Relaxed structures: YSiO

Films of YSiO with (11-20) faces were cut to different thicknesses. Each has the bulk's composition, and bare surfaces. Indices refer to the conventional cell of the ordered crystal (R-3m). The in-plane lattice was held at the bulk's, and all atoms relaxed.

The (11-20) surface of YSiO (R-3m), 3.8 Å film, relaxed in r2SCAN:
12
Lattice="8.6152 0.0107 0 -1.6691 6.3364 0 0 0 14.8801" pbc="T T F"
O 4.536 2.352 6.532
O 2.41 3.995 6.532
Si 7.853 0.885 6.613
Si -0.907 5.462 6.613
Y 2.397 1.827 6.695
Y 4.549 4.52 6.695
Y 5.384 1.352 8.185
Y 1.562 4.995 8.185
O 3.244 0.827 8.348
Si -0.073 2.294 8.267
Si 7.019 4.053 8.267
O 3.702 5.521 8.348

The (11-20) surface of YSiO (R-3m), 3.8 Å film, relaxed in PBEsol:
12
Lattice="8.5241 0.0006 0 -1.6589 6.2974 0 0 0 14.8801" pbc="T T F"
O 4.494 2.331 6.531
O 2.371 3.967 6.531
Si 7.757 0.873 6.6
Si -0.892 5.425 6.6
Y 2.367 1.807 6.697
Y 4.498 4.491 6.697
Y 5.328 1.343 8.183
Y 1.537 4.955 8.183
O 3.2 0.818 8.349
Si -0.062 2.277 8.28
Si 6.927 4.021 8.28
O 3.665 5.48 8.349

The (11-20) surface of YSiO (R-3m), 5.6 Å film, relaxed in r2SCAN:
18
Lattice="8.6152 0.0107 0 -1.6691 6.3364 0 0 0 16.7601" pbc="T T F"
Si 7.92 0.896 6.457
Si -0.974 5.452 6.457
Y 2.382 1.843 6.594
O 4.534 2.364 6.611
O 2.413 3.983 6.611
Y 4.564 4.504 6.594
O 3.105 0.822 8.38
Y 5.432 1.437 8.38
Si -0.16 2.18 8.38
Si 7.106 4.167 8.38
Y 1.514 4.91 8.38
O 3.841 5.525 8.38
O 4.534 2.364 10.149
O 2.413 3.983 10.149
Y 2.382 1.843 10.166
Y 4.564 4.504 10.166
Si 7.92 0.896 10.303
Si -0.974 5.452 10.303

The (11-20) surface of YSiO (R-3m), 5.6 Å film, relaxed in PBEsol:
18
Lattice="8.5241 0.0006 0 -1.6589 6.2974 0 0 0 16.7601" pbc="T T F"
Si 7.807 0.874 6.466
Si -0.942 5.424 6.466
Y 2.352 1.826 6.605
O 4.49 2.342 6.61
O 2.375 3.956 6.61
Y 4.513 4.472 6.605
O 3.071 0.812 8.38
Y 5.369 1.429 8.38
Si -0.146 2.164 8.38
Si 7.011 4.134 8.38
Y 1.496 4.869 8.38
O 3.795 5.486 8.38
Y 2.352 1.826 10.155
O 4.49 2.342 10.15
O 2.375 3.956 10.15
Y 4.513 4.472 10.155
Si 7.807 0.874 10.294
Si -0.942 5.424 10.294

The (11-20) surface of YSiO (R-3m), 7.5 Å film, relaxed in r2SCAN:
24
Lattice="8.6152 0.0107 0 -1.6691 6.3364 0 0 0 18.6402" pbc="T T F"
Si 7.886 0.904 6.429
Si -0.94 5.443 6.429
Y 2.372 1.834 6.637
O 4.523 2.36 6.599
O 2.423 3.987 6.599
Y 4.574 4.513 6.637
Y 5.423 1.424 8.314
Si -0.157 2.191 8.302
Si 7.103 4.156 8.302
Y 1.524 4.923 8.314
O 3.136 0.831 8.418
O 3.81 5.516 8.418
O 4.645 2.348 10.222
O 2.302 3.999 10.222
Si 7.938 0.988 10.338
Y 2.358 1.755 10.326
Y 4.588 4.592 10.326
Si -0.992 5.36 10.338
O 3.258 0.819 12.041
Y 5.409 1.345 12.004
Y 1.537 5.002 12.004
O 3.688 5.528 12.041
Si -0.105 2.275 12.211
Si 7.051 4.072 12.211

The (11-20) surface of YSiO (R-3m), 7.5 Å film, relaxed in PBEsol:
24
Lattice="8.5241 0.0006 0 -1.6589 6.2974 0 0 0 18.6402" pbc="T T F"
Si 7.782 0.887 6.448
Si -0.917 5.411 6.448
O 4.482 2.339 6.603
O 2.383 3.959 6.603
Y 2.345 1.815 6.652
Y 4.52 4.483 6.652
Y 5.365 1.412 8.322
Si -0.138 2.181 8.312
Si 7.003 4.117 8.312
Y 1.5 4.886 8.322
O 3.102 0.823 8.421
O 3.763 5.475 8.421
O 4.593 2.327 10.219
O 2.272 3.971 10.219
Si 7.833 0.968 10.328
Y 2.33 1.737 10.318
Y 4.535 4.561 10.318
Si -0.967 5.33 10.328
O 3.213 0.81 12.037
Y 5.35 1.334 11.989
Y 1.516 4.964 11.989
O 3.653 5.488 12.037
Si -0.087 2.262 12.192
Si 6.952 4.036 12.192

The (11-20) surface of YSiO (R-3m), 9.4 Å film, relaxed in r2SCAN:
30
Lattice="8.6152 0.0107 0 -1.6691 6.3364 0 0 0 20.5203" pbc="T T F"
Si 7.895 0.899 6.422
Si -0.949 5.448 6.422
Y 2.373 1.835 6.612
O 4.524 2.359 6.599
O 2.422 3.988 6.599
Y 4.573 4.512 6.612
Y 5.427 1.43 8.327
Si -0.141 2.206 8.298
Si 7.087 4.141 8.298
Y 1.519 4.917 8.327
O 3.145 0.828 8.407
O 3.801 5.519 8.407
Si 7.934 0.972 10.26
Y 2.367 1.769 10.26
O 4.631 2.347 10.26
O 2.315 4 10.26
Y 4.579 4.578 10.26
Si -0.988 5.375 10.26
O 3.145 0.828 12.113
O 3.801 5.519 12.113
Y 5.427 1.43 12.193
Si -0.141 2.206 12.223
Si 7.087 4.141 12.223
Y 1.519 4.917 12.193
Y 2.373 1.835 13.908
O 4.524 2.359 13.921
O 2.422 3.988 13.921
Y 4.573 4.512 13.908
Si 7.895 0.899 14.098
Si -0.949 5.448 14.098

The (11-20) surface of YSiO (R-3m), 9.4 Å film, relaxed in PBEsol:
30
Lattice="8.5241 0.0006 0 -1.6589 6.2974 0 0 0 20.5203" pbc="T T F"
Si 7.794 0.886 6.442
Si -0.928 5.412 6.442
Y 2.346 1.817 6.634
O 4.482 2.338 6.611
O 2.383 3.96 6.611
Y 4.52 4.481 6.634
Y 5.37 1.419 8.342
Si -0.129 2.195 8.312
Si 6.994 4.103 8.312
Y 1.496 4.879 8.342
O 3.108 0.819 8.416
O 3.757 5.479 8.416
Si 7.828 0.951 10.26
Y 2.334 1.755 10.26
O 4.583 2.326 10.26
O 2.283 3.972 10.26
Y 4.531 4.543 10.26
Si -0.963 5.347 10.26
O 3.108 0.819 12.104
O 3.757 5.479 12.104
Y 5.37 1.419 12.179
Si -0.129 2.195 12.208
Si 6.994 4.103 12.208
Y 1.496 4.879 12.179
Y 2.346 1.817 13.887
O 4.482 2.338 13.909
O 2.383 3.96 13.909
Y 4.52 4.481 13.887
Si 7.794 0.886 14.079
Si -0.928 5.412 14.079
